Relaxed point defects in Ge (Fd-3m)

Each is one defect in a periodic cell, named by the atoms that it adds and removes. Nearby atoms may have rearranged, and its site needn't be the most stable one. Unless it was free, the lattice is the bulk crystal's, which may come from another functional.

Rh in place of one Ge atom (Ge53Rh, charge +1), relaxed in r2SCAN:
54
Lattice="8.5096 -8.5096 0 8.5096 0 8.5096 0 -8.5096 8.5096" pbc="T T T"
Ge 7.8 -6.367 2.126
Ge 2.146 -0.704 2.123
Ge 4.971 -3.538 2.18
Ge 9.209 -10.633 3.551
Ge 6.379 -7.807 3.553
Ge 3.541 -4.968 3.565
Ge 7.811 -9.206 4.969
Ge 4.955 -6.366 4.995
Ge 10.646 -6.376 4.969
Ge 2.148 -3.55 4.995
Ge 7.797 -3.525 4.99
Ge 4.987 -0.707 4.991
Ge 9.191 -13.477 6.402
Ge 6.391 -10.627 6.373
Ge 12.062 -10.619 6.398
Ge 3.54 -7.826 6.404
Ge 9.229 -7.791 6.388
Ge 6.395 -4.961 6.398
Ge 7.803 -12.029 7.804
Ge 4.991 -9.215 7.803
Ge 10.64 -9.206 7.803
Ge 7.814 -6.378 7.803
Ge 13.463 -6.368 7.803
Ge 10.65 -3.555 7.804
Ge 4.972 -3.537 7.792
Ge 2.065 -6.444 7.87
Ge 7.872 -0.635 7.861
Ge 12.053 -13.475 9.216
Ge 6.373 -13.448 9.195
Ge 3.572 -10.645 9.194
Ge 9.227 -10.623 9.228
Ge 14.912 -10.617 9.218
Ge 6.398 -7.792 9.228
Ge 12.058 -7.792 9.227
Ge 9.228 -4.961 9.227
Rh 9.222 -16.305 9.314
Ge 10.651 -12.04 10.626
Ge 7.813 -9.207 10.639
Ge 13.476 -9.213 10.629
Ge 4.98 -6.368 10.627
Ge 10.641 -6.378 10.639
Ge 7.808 -3.541 10.628
Ge 12.076 -16.279 12.057
Ge 9.254 -13.457 12.058
Ge 14.896 -13.455 12.054
Ge 6.403 -10.616 12.072
Ge 12.071 -10.634 12.055
Ge 9.228 -7.792 12.062
Ge 13.482 -12.046 13.47
Ge 10.649 -9.213 13.462
Ge 7.807 -6.37 13.46
Ge 14.913 -16.263 14.908
Ge 12.065 -13.463 14.883
Ge 9.264 -10.618 14.908

Rh in place of one Ge atom (Ge53Rh, charge -3), relaxed in r2SCAN:
54
Lattice="8.5096 -8.5096 0 8.5096 0 8.5096 0 -8.5096 8.5096" pbc="T T T"
Ge 7.992 -6.583 2.103
Ge 4.968 -3.542 2.076
Ge 1.959 -0.488 2.106
Ge 9.261 -10.576 3.54
Ge 6.424 -7.765 3.55
Ge 3.567 -4.94 3.56
Ge 7.813 -3.547 4.944
Ge 4.967 -0.703 4.945
Ge 7.795 -9.223 4.966
Ge 4.975 -6.379 4.955
Ge 10.667 -6.353 4.972
Ge 2.124 -3.532 4.951
Ge 9.306 -13.47 6.408
Ge 12.082 -10.65 6.392
Ge 6.392 -10.633 6.417
Ge 9.229 -7.789 6.391
Ge 3.557 -7.719 6.4
Ge 6.369 -4.935 6.394
Ge 7.825 -12.081 7.801
Ge 4.946 -9.197 7.796
Ge 10.653 -9.22 7.806
Ge 7.8 -6.363 7.807
Ge 13.506 -6.388 7.795
Ge 4.974 -3.534 7.85
Ge 10.628 -3.502 7.8
Ge 2.107 -6.426 7.884
Ge 7.835 -0.647 7.874
Rh 9.227 -16.306 9.111
Ge 12.056 -13.481 9.174
Ge 9.231 -10.644 9.241
Ge 14.915 -10.603 9.174
Ge 6.379 -7.79 9.24
Ge 12.076 -7.794 9.24
Ge 9.222 -4.936 9.242
Ge 6.475 -13.559 9.256
Ge 3.467 -10.538 9.256
Ge 10.655 -12.087 10.645
Ge 13.515 -9.218 10.648
Ge 4.946 -6.362 10.648
Ge 7.802 -3.488 10.646
Ge 7.81 -9.211 10.654
Ge 10.642 -6.374 10.653
Ge 12.036 -16.319 12.064
Ge 9.203 -13.514 12.052
Ge 14.918 -13.467 12.064
Ge 6.373 -10.651 12.062
Ge 12.052 -10.62 12.065
Ge 9.227 -7.792 12.101
Ge 13.485 -12.045 13.476
Ge 10.647 -9.214 13.528
Ge 7.806 -6.371 13.528
Ge 14.886 -16.373 14.902
Ge 12.068 -13.452 14.928
Ge 9.148 -10.63 14.912

Rh in place of one Ge atom (Ge53Rh, charge -2, atomic moments summing to 0.6 μB), relaxed in r2SCAN:
54
Lattice="8.5096 -8.5096 0 8.5096 0 8.5096 0 -8.5096 8.5096" pbc="T T T"
Ge 7.968 -6.549 2.002
Ge 1.974 -0.526 2.002
Ge 4.97 -3.539 2.095
Ge 9.259 -10.575 3.501
Ge 6.435 -7.762 3.504
Ge 3.564 -4.945 3.553
Ge 7.804 -9.214 4.935
Ge 4.989 -6.379 4.941
Ge 10.652 -6.367 4.945
Ge 2.128 -3.523 4.942
Ge 7.815 -3.547 4.947
Ge 4.957 -0.697 4.944
Ge 9.311 -13.456 6.435
Ge 6.405 -10.618 6.393
Ge 12.069 -10.637 6.384
Ge 9.226 -7.793 6.376
Ge 3.574 -7.713 6.426
Ge 6.382 -4.949 6.384
Ge 7.828 -12.048 7.799
Ge 4.977 -9.195 7.795
Ge 10.645 -9.214 7.801
Ge 7.806 -6.373 7.801
Ge 13.477 -6.388 7.797
Ge 4.969 -3.54 7.807
Ge 10.628 -3.534 7.801
Ge 2.2 -6.334 7.94
Ge 7.746 -0.736 7.967
Rh 9.229 -16.298 8.993
Ge 6.443 -13.519 9.21
Ge 12.118 -13.414 9.241
Ge 14.84 -10.684 9.244
Ge 3.504 -10.572 9.211
Ge 9.233 -10.627 9.248
Ge 6.393 -7.786 9.246
Ge 12.061 -7.799 9.244
Ge 9.218 -4.956 9.245
Ge 10.659 -12.046 10.667
Ge 7.817 -9.201 10.666
Ge 13.476 -9.225 10.668
Ge 4.979 -6.358 10.668
Ge 10.634 -6.384 10.663
Ge 7.795 -3.537 10.667
Ge 12.02 -16.324 12.019
Ge 9.202 -13.517 12.016
Ge 14.927 -13.486 12.118
Ge 6.377 -10.642 12.061
Ge 12.038 -10.606 12.117
Ge 9.227 -7.792 12.126
Ge 13.482 -12.046 13.494
Ge 10.636 -9.196 13.574
Ge 7.824 -6.384 13.575
Ge 14.886 -16.373 14.94
Ge 12.052 -13.471 14.906
Ge 9.153 -10.628 14.95

Rh in place of one Ge atom (Ge53Rh, atomic moments summing to 0.6 μB), relaxed in r2SCAN:
54
Lattice="8.5096 -8.5096 0 8.5096 0 8.5096 0 -8.5096 8.5096" pbc="T T T"
Ge 7.85 -6.433 2.072
Ge 2.079 -0.655 2.071
Ge 4.973 -3.537 2.152
Ge 9.224 -10.621 3.531
Ge 6.395 -7.791 3.533
Ge 3.55 -4.959 3.559
Ge 7.808 -9.209 4.951
Ge 4.971 -6.371 4.974
Ge 10.644 -6.376 4.955
Ge 2.139 -3.541 4.974
Ge 7.804 -3.533 4.979
Ge 4.973 -0.705 4.977
Ge 9.24 -13.471 6.42
Ge 6.395 -10.623 6.376
Ge 12.062 -10.63 6.393
Ge 3.551 -7.776 6.416
Ge 9.226 -7.793 6.381
Ge 6.389 -4.956 6.393
Ge 7.813 -12.033 7.799
Ge 4.985 -9.206 7.797
Ge 10.642 -9.208 7.8
Ge 7.811 -6.377 7.8
Ge 13.468 -6.373 7.8
Ge 10.644 -3.551 7.801
Ge 4.973 -3.536 7.799
Ge 2.143 -6.376 7.913
Ge 7.803 -0.696 7.933
Rh 9.228 -16.299 9.184
Ge 6.394 -13.466 9.195
Ge 12.092 -13.438 9.224
Ge 14.871 -10.656 9.234
Ge 3.553 -10.624 9.194
Ge 9.23 -10.623 9.234
Ge 6.396 -7.789 9.232
Ge 12.059 -7.794 9.232
Ge 9.224 -4.96 9.232
Ge 10.657 -12.039 10.639
Ge 7.815 -9.203 10.647
Ge 13.474 -9.218 10.644
Ge 4.98 -6.363 10.64
Ge 10.639 -6.38 10.647
Ge 7.8 -3.545 10.643
Ge 12.055 -16.297 12.036
Ge 9.235 -13.476 12.035
Ge 14.906 -13.47 12.079
Ge 6.396 -10.623 12.069
Ge 12.059 -10.622 12.079
Ge 9.227 -7.791 12.086
Ge 13.481 -12.048 13.477
Ge 10.646 -9.203 13.506
Ge 7.815 -6.374 13.507
Ge 14.909 -16.304 14.929
Ge 12.059 -13.47 14.886
Ge 9.227 -10.614 14.932

Pd in place of one Ge atom (Ge53Pd, charge -2), relaxed in r2SCAN:
54
Lattice="8.5096 -8.5096 0 8.5096 0 8.5096 0 -8.5096 8.5096" pbc="T T T"
Ge 4.962 -3.548 2.09
Ge 7.924 -6.527 2.176
Ge 2.014 -0.555 2.175
Ge 9.231 -10.613 3.545
Ge 3.55 -4.956 3.541
Ge 6.386 -7.797 3.556
Ge 2.118 -3.55 4.95
Ge 7.803 -3.545 4.946
Ge 4.967 -0.711 4.947
Ge 7.786 -9.234 4.971
Ge 4.957 -6.388 4.951
Ge 10.66 -6.358 4.979
Ge 9.281 -13.49 6.385
Ge 12.069 -10.656 6.377
Ge 6.378 -10.65 6.405
Ge 9.222 -7.798 6.38
Ge 3.539 -7.744 6.375
Ge 6.364 -4.949 6.377
Ge 7.822 -12.09 7.788
Ge 4.94 -9.2 7.781
Ge 10.645 -9.226 7.79
Ge 7.794 -6.373 7.79
Ge 13.501 -6.4 7.782
Ge 4.962 -3.546 7.833
Ge 10.616 -3.507 7.788
Ge 7.842 -0.639 7.843
Ge 2.078 -6.457 7.853
Ge 12.033 -13.502 9.141
Ge 14.916 -10.606 9.14
Pd 9.213 -16.316 9.193
Ge 6.461 -13.557 9.231
Ge 9.224 -10.65 9.221
Ge 3.47 -10.551 9.23
Ge 6.372 -7.796 9.22
Ge 12.067 -7.802 9.22
Ge 9.215 -4.948 9.22
Ge 10.653 -12.089 10.616
Ge 7.803 -9.217 10.628
Ge 13.504 -9.231 10.617
Ge 4.939 -6.364 10.618
Ge 10.634 -6.383 10.627
Ge 7.792 -3.503 10.615
Ge 14.903 -13.468 12.037
Ge 6.375 -10.647 12.044
Ge 12.053 -10.634 12.038
Ge 12.058 -16.304 12.071
Ge 9.218 -13.489 12.058
Ge 9.219 -7.8 12.066
Ge 13.477 -12.053 13.459
Ge 10.641 -9.224 13.486
Ge 7.798 -6.376 13.486
Ge 14.893 -16.366 14.876
Ge 12.069 -13.452 14.92
Ge 9.156 -10.624 14.886

Pd in place of one Ge atom (Ge53Pd), relaxed in r2SCAN:
54
Lattice="8.5096 -8.5096 0 8.5096 0 8.5096 0 -8.5096 8.5096" pbc="T T T"
Ge 7.854 -6.444 2.003
Ge 2.081 -0.652 2.003
Ge 4.972 -3.545 2.127
Ge 9.236 -10.614 3.477
Ge 6.407 -7.79 3.481
Ge 3.552 -4.96 3.537
Ge 7.814 -9.213 4.907
Ge 4.984 -6.378 4.941
Ge 10.638 -6.39 4.919
Ge 2.131 -3.541 4.95
Ge 7.803 -3.55 4.955
Ge 4.96 -0.715 4.951
Ge 9.285 -13.479 6.444
Ge 6.414 -10.615 6.356
Ge 12.052 -10.635 6.369
Ge 9.224 -7.803 6.355
Ge 3.567 -7.735 6.435
Ge 6.394 -4.971 6.371
Ge 7.83 -12.027 7.785
Ge 5.005 -9.199 7.784
Ge 10.636 -9.216 7.785
Ge 7.813 -6.39 7.786
Ge 13.448 -6.398 7.786
Ge 4.962 -3.554 7.762
Ge 10.627 -3.574 7.79
Ge 2.232 -6.309 7.987
Ge 7.692 -0.801 8.01
Pd 9.217 -16.317 9.008
Ge 6.388 -13.471 9.143
Ge 3.558 -10.636 9.143
Ge 9.234 -10.621 9.236
Ge 6.405 -7.79 9.237
Ge 12.044 -7.81 9.231
Ge 9.215 -4.979 9.233
Ge 12.147 -13.387 9.26
Ge 14.794 -10.742 9.269
Ge 10.667 -12.019 10.657
Ge 7.825 -9.201 10.655
Ge 13.441 -9.241 10.657
Ge 5.005 -6.357 10.657
Ge 10.629 -6.396 10.651
Ge 7.786 -3.583 10.66
Ge 12.042 -16.314 11.992
Ge 9.226 -13.498 11.99
Ge 6.391 -10.635 12.047
Ge 14.923 -13.499 12.131
Ge 12.037 -10.612 12.132
Ge 9.229 -7.798 12.113
Ge 13.482 -12.054 13.493
Ge 10.631 -9.192 13.57
Ge 7.83 -6.402 13.568
Ge 14.896 -16.36 14.948
Ge 12.042 -13.491 14.867
Ge 9.18 -10.627 14.957

Pd in place of one Ge atom (Ge53Pd, charge -4), relaxed in r2SCAN:
54
Lattice="8.5096 -8.5096 0 8.5096 0 8.5096 0 -8.5096 8.5096" pbc="T T T"
Ge 8.033 -6.719 1.746
Ge 2.172 -0.733 1.951
Ge 5.15 -3.635 2.167
Ge 6.476 -7.737 3.421
Ge 9.312 -10.596 3.483
Ge 3.596 -4.962 3.568
Ge 10.581 -6.379 4.823
Ge 7.817 -9.216 4.869
Ge 5.085 -6.355 4.932
Ge 2.098 -3.567 4.943
Ge 4.888 -0.728 4.876
Ge 8.095 -3.329 5.139
Ge 6.404 -10.622 6.336
Ge 9.218 -7.789 6.342
Ge 6.459 -4.835 6.332
Ge 9.296 -13.502 6.423
Ge 12.042 -10.663 6.384
Ge 3.643 -7.679 6.367
Ge 7.796 -12.083 7.756
Ge 4.982 -9.218 7.765
Ge 10.602 -9.231 7.791
Ge 7.801 -6.341 7.763
Ge 13.357 -6.308 7.754
Ge 4.893 -3.624 7.817
Ge 7.327 -0.65 7.813
Ge 2.048 -6.549 7.86
Ge 10.663 -3.445 7.851
Pd 0.742 -8.275 8.845
Ge 6.471 -13.616 9.197
Ge 11.958 -13.541 9.166
Ge 9.2 -10.672 9.24
Ge 6.401 -7.788 9.207
Ge 12.026 -7.802 9.23
Ge 9.225 -4.929 9.22
Ge 3.723 -10.722 9.301
Ge 14.725 -10.694 9.257
Ge 4.927 -6.385 10.605
Ge 7.79 -3.498 10.63
Ge 10.565 -12.16 10.666
Ge 7.787 -9.224 10.66
Ge 13.401 -9.235 10.717
Ge 10.625 -6.362 10.661
Ge 11.99 -16.368 11.974
Ge 8.997 -13.597 11.986
Ge 14.877 -13.471 12.039
Ge 11.934 -10.657 12.092
Ge 9.212 -7.796 12.107
Ge 6.464 -10.675 12.176
Ge 13.429 -12.056 13.463
Ge 7.772 -6.365 13.512
Ge 10.645 -9.164 13.577
Ge 14.666 -16.263 14.809
Ge 11.911 -13.441 14.86
Ge 9.358 -10.097 15.465

Pd in place of one Ge atom (Ge53Pd, charge -1, atomic moments summing to 0.6 μB), relaxed in r2SCAN:
54
Lattice="8.5096 -8.5096 0 8.5096 0 8.5096 0 -8.5096 8.5096" pbc="T T T"
Ge 7.877 -6.48 2.071
Ge 4.96 -3.539 2.11
Ge 2.038 -0.607 2.072
Ge 9.23 -10.607 3.509
Ge 6.394 -7.786 3.514
Ge 3.546 -4.955 3.538
Ge 7.795 -9.217 4.936
Ge 4.969 -6.379 4.942
Ge 10.64 -6.373 4.941
Ge 2.122 -3.537 4.945
Ge 4.956 -0.707 4.946
Ge 7.799 -3.543 4.951
Ge 9.284 -13.47 6.414
Ge 6.39 -10.626 6.378
Ge 12.056 -10.639 6.372
Ge 9.217 -7.796 6.366
Ge 3.553 -7.727 6.405
Ge 6.374 -4.956 6.373
Ge 7.821 -12.049 7.785
Ge 4.969 -9.192 7.781
Ge 10.635 -9.216 7.788
Ge 7.798 -6.377 7.787
Ge 13.463 -6.394 7.785
Ge 4.959 -3.543 7.793
Ge 10.616 -3.543 7.787
Ge 2.166 -6.358 7.914
Ge 7.748 -0.727 7.929
Pd 9.214 -16.306 9.086
Ge 6.413 -13.502 9.181
Ge 12.093 -13.431 9.205
Ge 14.841 -10.674 9.212
Ge 3.511 -10.592 9.178
Ge 9.224 -10.629 9.228
Ge 6.384 -7.787 9.228
Ge 12.048 -7.803 9.227
Ge 9.207 -4.96 9.227
Ge 10.652 -12.049 10.637
Ge 7.81 -9.202 10.641
Ge 13.463 -9.231 10.642
Ge 4.97 -6.356 10.639
Ge 10.624 -6.386 10.64
Ge 7.783 -3.54 10.641
Ge 12.04 -16.309 12.023
Ge 9.211 -13.493 12.018
Ge 6.38 -10.636 12.045
Ge 14.91 -13.482 12.09
Ge 12.033 -10.616 12.088
Ge 9.218 -7.793 12.096
Ge 13.472 -12.047 13.475
Ge 10.63 -9.199 13.536
Ge 7.811 -6.383 13.538
Ge 14.884 -16.359 14.915
Ge 12.048 -13.47 14.887
Ge 9.164 -10.623 14.926

Lu in place of one Ge atom (Ge53Lu, charge -1), loosely relaxed in r2SCAN:
54
Lattice="8.5096 -8.5096 0 8.5096 0 8.5096 0 -8.5096 8.5096" pbc="T T T"
Ge 4.967 -3.556 2.021
Ge 2.054 -0.618 2.042
Ge 6.9 -5.476 3.04
Ge 9.315 -10.681 3.501
Ge 6.428 -7.916 3.519
Ge 3.6 -5.007 3.511
Ge 7.88 -9.302 4.933
Ge 10.734 -6.464 4.94
Ge 2.168 -3.605 4.914
Ge 5.032 -0.753 4.911
Ge 4.95 -6.471 4.986
Ge 7.892 -3.546 4.983
Ge 9.292 -13.514 6.348
Ge 12.104 -10.681 6.327
Ge 6.386 -10.643 6.356
Ge 3.484 -7.799 6.44
Ge 9.255 -7.833 6.361
Ge 6.416 -5.001 6.358
Ge 7.854 -12.064 7.709
Ge 13.486 -6.44 7.703
Ge 10.681 -9.264 7.756
Ge 4.952 -9.23 7.774
Ge 7.831 -6.413 7.778
Ge 4.997 -3.579 7.764
Ge 10.653 -3.534 7.777
Ge 1.957 -6.519 7.893
Ge 7.941 -0.54 7.882
Ge 6.438 -13.532 9.088
Ge 12.057 -13.532 9.103
Ge 14.956 -10.637 9.099
Ge 9.243 -10.664 9.191
Ge 3.503 -10.592 9.219
Ge 6.395 -7.825 9.198
Ge 12.083 -7.823 9.186
Ge 9.245 -4.977 9.195
Lu 8.63 -15.736 9.907
Ge 10.701 -12.084 10.57
Ge 13.507 -9.279 10.562
Ge 7.822 -9.246 10.606
Ge 4.961 -6.395 10.588
Ge 10.66 -6.407 10.603
Ge 7.823 -3.536 10.585
Ge 12.117 -16.399 12.015
Ge 9.347 -13.533 12.026
Ge 14.924 -13.495 11.99
Ge 6.425 -10.706 12.02
Ge 12.074 -10.648 12.04
Ge 9.237 -7.82 12.04
Ge 13.507 -12.081 13.421
Ge 7.812 -6.387 13.442
Ge 10.655 -9.236 13.461
Ge 14.938 -16.38 14.851
Ge 12.073 -13.473 14.865
Ge 9.223 -10.584 14.947

Lu in place of one Ge atom (Ge53Lu, charge +1), relaxed in r2SCAN:
54
Lattice="8.5096 -8.5096 0 8.5096 0 8.5096 0 -8.5096 8.5096" pbc="T T T"
Lu 9.211 -7.791 1.678
Ge 4.975 -3.553 2.202
Ge 2.544 -1.123 2.233
Ge 7.369 -5.947 2.258
Ge 9.254 -10.73 3.511
Ge 6.281 -7.763 3.515
Ge 3.513 -4.999 3.563
Ge 7.845 -9.173 4.834
Ge 10.594 -6.431 4.831
Ge 4.894 -6.391 5.039
Ge 2.124 -3.61 5.03
Ge 7.808 -3.473 5.046
Ge 5.033 -0.705 5.037
Ge 6.405 -10.612 6.25
Ge 9.219 -7.799 6.332
Ge 9.236 -13.556 6.445
Ge 12.067 -10.649 6.375
Ge 6.371 -4.953 6.376
Ge 3.456 -7.785 6.454
Ge 7.836 -11.989 7.698
Ge 5.022 -9.192 7.704
Ge 10.636 -9.214 7.749
Ge 13.414 -6.407 7.7
Ge 10.614 -3.607 7.704
Ge 7.804 -6.385 7.752
Ge 4.96 -3.55 7.807
Ge 1.948 -6.555 7.983
Ge 7.969 -0.536 7.988
Ge 6.26 -13.341 8.999
Ge 3.686 -10.774 9.013
Ge 12.019 -13.507 9.132
Ge 14.923 -10.606 9.129
Ge 9.217 -10.614 9.191
Ge 6.401 -7.806 9.189
Ge 12.039 -7.792 9.189
Ge 9.226 -4.981 9.19
Ge 10.657 -12.039 10.565
Ge 7.814 -9.205 10.617
Ge 13.461 -9.234 10.562
Ge 4.977 -6.365 10.562
Ge 10.624 -6.396 10.616
Ge 7.784 -3.558 10.563
Ge 12.156 -16.351 12.02
Ge 14.911 -13.493 12.016
Ge 9.186 -13.372 12.027
Ge 12.039 -10.615 12.02
Ge 6.422 -10.602 12.076
Ge 9.219 -7.799 12.068
Ge 13.477 -12.055 13.376
Ge 10.639 -9.218 13.473
Ge 7.8 -6.38 13.473
Ge 12.033 -13.495 14.755
Ge 14.979 -16.324 14.957
Ge 9.21 -10.547 14.965

Ti in place of one Ge atom (Ge53Ti), loosely relaxed in r2SCAN:
54
Lattice="8.5096 -8.5096 0 8.5096 0 8.5096 0 -8.5096 8.5096" pbc="T T T"
Ti 8.76 -8.263 1.263
Ge 4.957 -3.554 2.15
Ge 7.801 -6.175 2.151
Ge 2.339 -0.711 2.152
Ge 9.265 -10.628 3.527
Ge 6.387 -7.75 3.529
Ge 3.529 -4.978 3.561
Ge 7.825 -9.191 4.921
Ge 4.901 -6.408 5.011
Ge 10.646 -6.375 4.968
Ge 2.099 -3.608 5.013
Ge 7.788 -3.536 4.986
Ge 4.974 -0.722 4.987
Ge 6.402 -10.613 6.346
Ge 12.039 -10.653 6.384
Ge 9.226 -7.793 6.383
Ge 6.366 -4.979 6.384
Ge 9.219 -13.57 6.483
Ge 3.446 -7.795 6.48
Ge 7.84 -0.671 7.673
Ge 7.807 -12.037 7.768
Ge 4.978 -9.209 7.768
Ge 10.637 -9.219 7.793
Ge 7.799 -6.382 7.792
Ge 13.48 -6.381 7.787
Ge 4.895 -3.614 7.799
Ge 10.638 -3.54 7.788
Ge 1.817 -6.688 8.054
Ge 14.887 -10.641 9.124
Ge 11.942 -13.585 9.174
Ge 6.351 -13.417 9.188
Ge 3.604 -10.669 9.189
Ge 9.217 -10.633 9.221
Ge 6.385 -7.802 9.221
Ge 12.06 -7.793 9.21
Ge 9.225 -4.96 9.21
Ge 10.663 -12.051 10.607
Ge 7.803 -9.215 10.635
Ge 13.506 -9.211 10.591
Ge 4.968 -6.356 10.608
Ge 10.634 -6.385 10.625
Ge 7.807 -3.513 10.59
Ge 14.908 -13.447 12.027
Ge 12.08 -10.62 12.027
Ge 12.131 -16.276 12.106
Ge 9.256 -13.401 12.106
Ge 6.387 -10.633 12.063
Ge 9.22 -7.797 12.061
Ge 13.487 -12.041 13.446
Ge 10.66 -9.213 13.455
Ge 7.804 -6.357 13.455
Ge 14.884 -16.293 14.854
Ge 12.073 -13.456 14.886
Ge 9.238 -10.647 14.855

Ti in place of one Ge atom (Ge53Ti, charge -2), loosely relaxed in r2SCAN:
54
Lattice="8.5096 -8.5096 0 8.5096 0 8.5096 0 -8.5096 8.5096" pbc="T T T"
Ti 8.67 -8.353 1.296
Ge 7.879 -6.177 2.079
Ge 2.343 -0.619 2.056
Ge 4.941 -3.577 2.169
Ge 9.236 -10.49 3.446
Ge 6.493 -7.773 3.472
Ge 3.529 -4.975 3.637
Ge 7.832 -9.182 4.916
Ge 4.903 -6.483 4.977
Ge 10.651 -6.37 4.967
Ge 2.007 -3.592 4.957
Ge 7.763 -3.558 5.002
Ge 4.951 -0.743 4.999
Ge 12.004 -10.71 6.362
Ge 6.424 -10.601 6.364
Ge 9.224 -7.794 6.398
Ge 6.307 -5.01 6.373
Ge 9.291 -13.602 6.539
Ge 3.417 -7.747 6.54
Ge 7.823 -0.686 7.618
Ge 7.824 -12.052 7.761
Ge 4.975 -9.203 7.762
Ge 10.656 -9.227 7.792
Ge 7.794 -6.362 7.796
Ge 13.493 -6.373 7.785
Ge 4.836 -3.666 7.789
Ge 10.649 -3.529 7.787
Ge 1.679 -6.83 8.244
Ge 14.875 -10.652 9.073
Ge 11.897 -13.634 9.181
Ge 6.363 -13.404 9.208
Ge 3.624 -10.664 9.208
Ge 9.223 -10.637 9.23
Ge 6.38 -7.793 9.229
Ge 12.075 -7.794 9.22
Ge 9.226 -4.944 9.224
Ge 10.675 -12.052 10.628
Ge 7.812 -9.204 10.645
Ge 13.565 -9.207 10.577
Ge 10.658 -6.363 10.637
Ge 4.973 -6.338 10.632
Ge 7.812 -3.453 10.576
Ge 14.942 -13.423 12.019
Ge 12.101 -10.591 12.014
Ge 12.135 -16.288 12.106
Ge 9.239 -13.397 12.113
Ge 6.382 -10.636 12.068
Ge 9.238 -7.784 12.074
Ge 13.514 -12.012 13.436
Ge 10.695 -9.197 13.47
Ge 7.83 -6.322 13.469
Ge 14.882 -16.291 14.819
Ge 9.237 -10.651 14.825
Ge 12.091 -13.439 14.874

Ti in place of one Ge atom (Ge53Ti, charge -4), loosely relaxed in r2SCAN:
54
Lattice="8.5096 -8.5096 0 8.5096 0 8.5096 0 -8.5096 8.5096" pbc="T T T"
Ge 7.871 -6.651 1.811
Ge 1.851 -0.647 1.824
Ge 5.049 -3.456 2.207
Ge 9.346 -10.612 3.566
Ge 6.415 -7.666 3.563
Ge 3.612 -4.898 3.624
Ge 10.606 -6.415 4.849
Ge 7.814 -9.204 4.904
Ge 5.038 -6.302 5.048
Ge 2.208 -3.472 5.049
Ge 7.944 -3.5 5.074
Ge 5.02 -0.551 5.083
Ge 6.39 -10.626 6.344
Ge 9.272 -13.466 6.375
Ge 9.224 -7.794 6.379
Ge 3.548 -7.749 6.372
Ge 12.17 -10.612 6.494
Ge 6.398 -4.85 6.502
Ge 6.997 -1.509 6.99
Ge 7.795 -12.058 7.773
Ge 4.953 -9.226 7.773
Ge 10.646 -9.208 7.81
Ge 1.841 -6.666 7.81
Ge 7.805 -6.377 7.811
Ge 13.435 -6.251 7.838
Ge 10.761 -3.591 7.835
Ge 5.082 -3.419 8.08
Ti 0.031 -8.481 8.468
Ge 11.946 -13.585 9.017
Ge 9.225 -10.653 9.238
Ge 6.362 -7.799 9.239
Ge 6.406 -13.435 9.303
Ge 3.572 -10.617 9.3
Ge 12.065 -7.766 9.251
Ge 9.249 -4.961 9.253
Ge 15.411 -10.129 9.561
Ge 10.608 -12.193 10.582
Ge 4.824 -6.413 10.584
Ge 7.798 -9.222 10.658
Ge 13.494 -9.15 10.712
Ge 10.681 -6.34 10.701
Ge 7.864 -3.537 10.715
Ge 11.932 -16.439 11.964
Ge 9.092 -13.601 11.96
Ge 14.827 -13.497 11.971
Ge 12.035 -10.697 11.964
Ge 9.23 -7.788 12.089
Ge 6.44 -10.572 12.229
Ge 13.457 -12.069 13.43
Ge 10.712 -9.235 13.434
Ge 7.79 -6.303 13.436
Ge 12.018 -13.513 14.838
Ge 15.067 -16.088 15.135
Ge 9.425 -10.489 15.113

Ti in place of one Ge atom (Ge53Ti, charge -3, atomic moments summing to 0.7 μB), loosely relaxed in r2SCAN:
54
Lattice="8.5096 -8.5096 0 8.5096 0 8.5096 0 -8.5096 8.5096" pbc="T T T"
Ge 8.035 -6.462 1.887
Ge 2.028 -0.541 1.943
Ti 7.955 -9.062 1.952
Ge 4.984 -3.536 2.118
Ge 6.374 -7.659 3.519
Ge 9.346 -10.68 3.567
Ge 3.575 -4.964 3.563
Ge 7.851 -9.198 4.931
Ge 10.66 -6.357 4.906
Ge 4.922 -6.397 5.041
Ge 2.148 -3.616 5.048
Ge 7.833 -3.52 4.979
Ge 4.992 -0.675 4.982
Ge 6.398 -10.604 6.333
Ge 12.093 -10.633 6.406
Ge 9.25 -7.765 6.362
Ge 6.386 -4.93 6.402
Ge 9.233 -13.569 6.466
Ge 3.436 -7.767 6.472
Ge 7.796 -12.046 7.749
Ge 13.518 -6.348 7.748
Ge 4.95 -9.216 7.755
Ge 10.653 -9.195 7.794
Ge 7.818 -6.365 7.799
Ge 10.664 -3.508 7.752
Ge 4.959 -3.552 7.87
Ge 1.691 -6.777 8.055
Ge 14.998 -10.509 9.045
Ge 11.921 -13.599 9.078
Ge 6.424 -13.475 9.236
Ge 3.541 -10.613 9.244
Ge 9.229 -10.645 9.21
Ge 6.365 -7.792 9.211
Ge 12.089 -7.751 9.198
Ge 9.255 -4.924 9.209
Ge 10.667 -12.097 10.594
Ge 7.818 -9.199 10.624
Ge 13.472 -9.171 10.582
Ge 4.911 -6.356 10.592
Ge 10.655 -6.361 10.621
Ge 7.84 -3.528 10.592
Ge 12.045 -16.353 12.023
Ge 9.181 -13.478 12.02
Ge 14.894 -13.454 11.978
Ge 12.071 -10.623 11.981
Ge 6.398 -10.621 12.071
Ge 9.238 -7.782 12.073
Ge 13.49 -12.03 13.406
Ge 10.682 -9.236 13.448
Ge 7.78 -6.335 13.44
Ge 14.977 -16.311 14.922
Ge 12.076 -13.451 14.86
Ge 9.216 -10.558 14.922
Ge 8.254 -8.775 16.368
